Relaxed structures from a DFT study of the aqueous equilibrium [MnCl(H2O)5]²⁺ + Cl⁻ ⇌ [MnCl2(H2O)4]⁺ + H2O

They can include metastable forms and fragments. Learned potentials proposed many of the starting structures.

A dissolved species (2 Cl, 8 H, 1 Mn and 4 O atoms, charge +1, quintet), relaxed in B3LYP-D4 in a continuum of water:
15
pbc="F F F"
Mn -0.4 0.196 0.406
Cl -2.486 1.024 0.338
Cl -0.352 0.059 2.64
O -0.332 0.33 -1.632
O 1.496 -0.57 0.2
O 0.645 2.177 0.373
O -0.964 -1.959 0.134
H -1.177 0.326 -2.114
H 0.247 -0.317 -2.073
H 2.221 -0.045 0.583
H 1.628 -1.487 0.498
H 1.146 2.367 -0.437
H 1.245 2.39 1.107
H -1.637 -2.314 0.737
H -1.279 -2.178 -0.759

A dissolved species (2 Cl, 6 H, 1 Mn and 3 O atoms, charge +1, quintet), relaxed in B3LYP-D4 in a continuum of water:
12
pbc="F F F"
Mn -0.577 0.29 -0.601
Cl -1.86 2.096 -0.468
Cl -2.084 -0.901 -1.712
O 1.002 1.426 -0.048
O -0.875 -0.518 1.37
O 0.823 -1.074 -1.116
H 1.727 0.997 0.442
H 0.813 2.266 0.408
H -0.523 0.003 2.113
H -0.564 -1.428 1.513
H 0.524 -1.965 -1.37
H 1.594 -1.192 -0.531

A dissolved species (2 Cl, 8 H, 1 Mn and 4 O atoms, charge +1, quintet), relaxed in B3LYP-D4 in a continuum of water:
15
pbc="F F F"
Mn 0.616 -0.187 -0.106
Cl 2.038 0.222 -1.789
Cl 2.063 -1.446 1.056
O -0.331 -1.98 -1.076
O -0.762 -0.35 1.401
O 1.144 1.74 0.922
O -0.874 0.83 -1.084
H -1.241 -1.833 -1.384
H -0.366 -2.8 -0.557
H -0.541 -0.963 2.125
H -1.662 -0.586 1.111
H 0.449 2.1 1.498
H 1.416 2.479 0.354
H -1.322 1.511 -0.55
H -0.627 1.262 -1.92

A dissolved species (2 Cl, 8 H, 1 Mn and 4 O atoms, charge +1, quintet), relaxed in B3LYP-D4 in a continuum of water:
15
pbc="F F F"
Mn -0.478 0.137 -0.522
Cl -2.717 0.188 -0.492
Cl -0.351 0.451 -2.743
O -0.41 -2.101 -0.616
O -0.286 2.305 0.015
O -0.403 -0.143 1.525
O 1.562 0.104 -0.472
H 0.445 -2.504 -0.39
H -1.072 -2.594 -0.103
H 0.595 2.571 0.325
H -0.909 2.667 0.666
H -0.088 -1.019 1.811
H 0.127 0.512 2.013
H 1.961 -0.395 0.264
H 2.023 -0.177 -1.282

A dissolved species (2 Cl, 8 H, 1 Mn and 4 O atoms, charge +1, quintet), relaxed in B3LYP-D4 in a continuum of water:
15
pbc="F F F"
Mn 0.626 -0.196 -0.041
Cl 1.766 -1.339 -1.595
Cl 2.379 0.062 1.33
O -0.53 0.937 1.219
O 0.947 1.754 -1.121
O -1.1 -0.43 -1.117
O -0.086 -2.021 1.065
H -1.424 0.589 1.391
H -0.145 1.137 2.091
H 0.854 1.733 -2.087
H 0.37 2.477 -0.823
H -1.629 0.381 -1.231
H -1.01 -0.822 -2.003
H -0.009 -1.998 2.033
H -1.01 -2.264 0.887

A dissolved species (2 Cl, 6 H, 1 Mn and 3 O atoms, charge +1, quintet), relaxed in B3LYP-D4 in a continuum of water:
12
pbc="F F F"
Mn -0.514 0.243 -0.047
Cl -1.53 -1.588 -0.83
Cl -0.144 2.319 0.693
O 1.509 -0.474 0.084
O -1.041 -0.285 1.79
O -0.32 0.9 -1.909
H -0.631 0.181 2.542
H 1.816 -1.103 -0.591
H 0.285 1.648 -2.065
H -1.05 -1.236 2.008
H -0.158 0.245 -2.614
H 1.779 -0.85 0.94

A dissolved species (2 Cl, 8 H, 1 Mn and 4 O atoms, charge +1, quintet), relaxed in B3LYP-D4 in a continuum of water:
15
pbc="F F F"
Mn -0.628 -0.066 0.18
Cl -1.862 0.882 1.792
Cl -2.298 -1.33 -0.616
O 0.157 -1.64 1.583
O 0.969 1.105 0.701
O 0.669 -0.923 -1.156
O -1.018 1.544 -1.342
H 0.401 -1.343 2.475
H 0.933 -2.122 1.252
H 0.873 1.629 1.516
H 1.821 0.639 0.776
H 0.275 -1.503 -1.832
H 1.244 -0.298 -1.634
H -0.294 2.181 -1.455
H -1.242 1.246 -2.239

A dissolved species (2 Cl, 8 H, 1 Mn and 4 O atoms, charge +1, quintet), relaxed in B3LYP-D4 in a continuum of water:
15
pbc="F F F"
Mn -0.018 0.112 0.07
Cl 2.11 0.769 -0.165
Cl -2.151 -0.534 0.307
O 0.638 -1.874 0.525
O 0.059 0.611 2.142
O -0.121 -0.349 -2.014
O -0.679 2.103 -0.329
H 1.486 -2.157 0.142
H 0.01 -2.593 0.337
H 0.917 0.5 2.586
H -0.593 0.173 2.716
H 0.711 -0.603 -2.448
H -0.77 -1.026 -2.272
H -0.063 2.677 -0.816
H -1.535 2.19 -0.782

A dissolved species with 12 outer waters (2 Cl, 32 H, 1 Mn and 16 O atoms, charge +1, quintet), relaxed in B3LYP-D4 in a continuum of water:
51
pbc="F F F"
Mn 0.578 0.447 -0.126
Cl 2.711 1.247 -0.049
Cl -1.549 -0.468 -0.25
O 1.3 -1.627 0.615
O 0.311 0.933 1.752
O 0.932 -0.126 -2
O -0.128 2.417 -0.808
H 1.631 -2.125 -0.165
H 0.596 -2.172 1.041
H 1.15 0.973 2.31
H -0.332 0.356 2.301
H 1.577 -0.889 -2.044
H 0.143 -0.358 -2.567
H 0.218 2.659 -1.704
H -1.098 2.597 -0.864
O 4.886 -1.756 -0.348
H 5.468 -2.528 -0.276
H 4.526 -1.621 0.56
O -1.163 -0.53 3.266
H -2.106 -0.232 3.283
H -1.147 -1.421 2.855
O 2.59 -2.196 -1.738
H 2.665 -2.947 -2.346
H 3.484 -2.071 -1.323
O 0.494 3.053 -3.389
H 1.12 2.426 -3.783
H -0.402 2.719 -3.649
O -0.674 -2.971 1.965
H -0.402 -3.724 2.514
H -1.386 -3.315 1.4
O -2.786 3.015 -1.174
H -3.341 2.548 -0.509
H -2.999 3.956 -1.088
O -2.054 2.077 -3.746
H -2.397 2.343 -2.866
H -1.845 1.123 -3.667
O -3.993 1.343 0.693
H -3.309 0.7 0.409
H -4.827 0.989 0.344
O -3.686 0.541 3.366
H -4.403 -0.074 3.586
H -3.892 0.859 2.458
O 2.443 0.889 3.315
H 2.931 0.098 2.979
H 2.151 0.645 4.207
O -1.165 -0.614 -3.572
H -1.8 -1.232 -3.174
H -0.947 -0.994 -4.439
O 3.561 -1.352 2.111
H 3.658 -2.111 2.706
H 2.709 -1.504 1.628
